Relaxed structures: P4/mmm TiAl(110) on P4/nmm LaCuOSe(102)

3 cells of TiAl(110) on 1 of LaCuOSe(102), with [001] along [010]; the film is strained by +0.1% and −0.5% in the plane and +0.3% along its normal. The learned potential PET-MAD placed the film on the substrate, for up to three pairs of terminations. DFT then relaxed up to 6 Å on each side of the interface, with the rest of the substrate held and the rest of the film rigid, and the same atoms of each slab alone.

The interface (18 Al, 14 Cu, 14 La, 14 O, 14 Se and 18 Ti atoms), relaxed in r2SCAN+rVV10:
92
Lattice="4.0426 0 0 0 11.9122 0 0 0 44.8" pbc="T T F"
O 0 1.399 6.831
Se 4.042 9.895 7.189
Cu 0.002 7.51 7.348
La 4.041 3.62 7.507
La 2.017 0.488 7.579
Se 2.021 6.237 7.586
O 2.021 2.746 8.274
Cu 2.023 8.868 8.274
Cu 0.005 10.063 9.654
O 4.042 4.103 9.757
Se 0.002 0.611 10.213
La 4.042 6.408 10.38
La 2.019 3.207 10.628
Se 2.024 8.999 10.738
O 2.022 5.494 11.211
Cu 2.024 11.438 11.191
Cu 0 0.937 12.688
O 0 6.893 12.688
Se 0 3.389 13.175
La 0 9.172 13.334
La 2.021 5.986 13.527
Se 2.021 11.77 13.686
Cu 2.021 2.309 14.173
O 2.021 8.265 14.173
Cu 0 3.681 15.657
O 0 9.637 15.657
Se 0 6.133 16.144
La 0 0.004 16.303
La 2.021 8.729 16.496
Se 2.021 2.601 16.655
Cu 2.021 5.053 17.142
O 2.021 11.009 17.142
O 0 0.469 18.626
Cu 0 6.425 18.626
Se 0 8.876 19.112
La 0 2.748 19.272
La 2.021 11.473 19.465
Se 2.021 5.345 19.624
O 2.021 1.84 20.11
Cu 2.021 7.797 20.11
O 0.001 3.222 21.586
Cu 0.009 9.172 21.607
Se 4.042 11.626 22.052
La 0.004 5.514 22.186
La 2.023 2.302 22.444
Se 2.029 8.088 22.61
O 2.025 4.612 23.023
Cu 2.019 10.531 22.972
O 0.007 6.046 24.531
Cu 0.017 0.031 24.552
Se 4.039 2.417 25.116
La 0.011 8.303 25.238
La 2.028 5.068 25.305
Se 2.036 10.821 25.476
O 2.033 7.356 26.156
Cu 2.036 1.267 26.45
Ti 2.038 7.234 28.069
Al 0.019 1.124 28.201
Ti 2.038 11.06 28.155
Ti 2.041 3.169 28.252
Al 0.018 5.181 28.281
Al 0.017 9.132 28.398
Al 0.019 3.172 30.137
Ti 2.041 1.201 30.192
Ti 2.039 5.157 30.227
Al 0.018 7.138 30.17
Al 0.018 11.132 30.152
Ti 2.039 9.128 30.258
Al 0.019 1.197 32.155
Ti 2.04 3.168 32.172
Al 0.018 5.15 32.167
Ti 2.039 7.137 32.202
Al 0.018 9.137 32.175
Ti 2.04 11.136 32.184
Ti 2.041 1.19 34.14
Al 0.018 3.176 34.142
Ti 2.041 5.161 34.14
Al 0.018 7.147 34.142
Ti 2.041 9.132 34.14
Al 0.018 11.118 34.142
Al 0.017 1.191 36.147
Ti 2.038 3.176 36.111
Al 0.017 5.162 36.147
Ti 2.038 7.146 36.111
Al 0.017 9.132 36.147
Ti 2.038 11.117 36.111
Ti 2.036 1.188 38.087
Al 0.014 3.175 38.081
Ti 2.036 5.159 38.087
Al 0.014 7.146 38.081
Ti 2.036 9.129 38.087
Al 0.014 11.117 38.081

The slab of P4/nmm LaCuOSe(102) alone (14 Cu, 14 La, 14 O and 14 Se atoms), relaxed in r2SCAN+rVV10:
56
Lattice="4.0426 0 0 0 11.9122 0 0 0 33.6" pbc="T T F"
O 0 1.399 7.23
Se 4.042 9.895 7.588
Cu 0.002 7.51 7.748
La 4.041 3.62 7.907
La 2.017 0.488 7.979
Se 2.021 6.237 7.986
O 2.021 2.746 8.674
Cu 2.023 8.868 8.674
Cu 0.005 10.063 10.053
O 4.042 4.103 10.157
Se 0.002 0.611 10.612
La 4.042 6.408 10.78
La 2.019 3.207 11.027
Se 2.024 8.999 11.138
O 2.022 5.494 11.611
Cu 2.024 11.438 11.591
Cu 0 0.937 13.088
O 0 6.893 13.088
Se 0 3.389 13.574
La 0 9.172 13.734
La 2.021 5.986 13.927
Se 2.021 11.77 14.086
Cu 2.021 2.309 14.572
O 2.021 8.265 14.572
Cu 0 3.681 16.057
O 0 9.637 16.057
Se 0 6.133 16.543
La 0 0.004 16.702
La 2.021 8.729 16.895
Se 2.021 2.601 17.055
Cu 2.021 5.053 17.541
O 2.021 11.009 17.541
O 0 0.469 19.026
Cu 0 6.425 19.026
Se 0 8.876 19.512
La 0 2.748 19.671
La 2.021 11.473 19.864
Se 2.021 5.345 20.023
O 2.021 1.84 20.51
Cu 2.021 7.797 20.51
O 0 3.24 21.99
Cu 0.001 9.198 22.015
Se 0 11.632 22.459
La 0 5.532 22.585
La 2.022 2.314 22.831
Se 2.022 8.106 22.994
O 2.021 4.637 23.451
Cu 2.021 10.57 23.577
Cu 0.001 11.74 24.94
O 0 5.98 24.953
Se 0 2.481 25.604
La 2.022 5.095 25.703
La 0 8.236 25.654
Cu 2.021 1.207 25.842
Se 2.022 10.748 26.04
O 2.022 7.314 26.409

The strained slab of P4/mmm TiAl(110) alone (18 Al and 18 Ti atoms), relaxed in r2SCAN+rVV10:
36
Lattice="4.0426 0 0 0 11.9122 0 0 0 23.04" pbc="T T F"
Al 0.027 1.17 6.603
Ti 2.049 3.154 6.61
Al 0.027 5.14 6.603
Ti 2.049 7.126 6.609
Al 0.027 9.111 6.603
Ti 2.049 11.097 6.609
Al 0.028 3.155 8.513
Al 0.028 7.126 8.513
Al 0.028 11.097 8.513
Ti 2.049 1.17 8.577
Ti 2.049 5.141 8.577
Ti 2.049 9.111 8.577
Al 0.028 1.171 10.527
Ti 2.049 3.156 10.544
Al 0.028 5.141 10.527
Ti 2.049 7.127 10.544
Al 0.028 9.112 10.527
Ti 2.049 11.097 10.544
Ti 2.05 1.171 12.497
Al 0.027 3.156 12.499
Ti 2.05 5.141 12.497
Al 0.027 7.127 12.499
Ti 2.05 9.112 12.497
Al 0.027 11.098 12.499
Al 0.027 1.171 14.504
Ti 2.048 3.156 14.469
Al 0.027 5.142 14.504
Ti 2.048 7.127 14.469
Al 0.027 9.112 14.504
Ti 2.048 11.097 14.469
Ti 2.046 1.168 16.445
Al 0.024 3.155 16.439
Ti 2.046 5.139 16.445
Al 0.024 7.126 16.439
Ti 2.046 9.109 16.445
Al 0.024 11.097 16.439
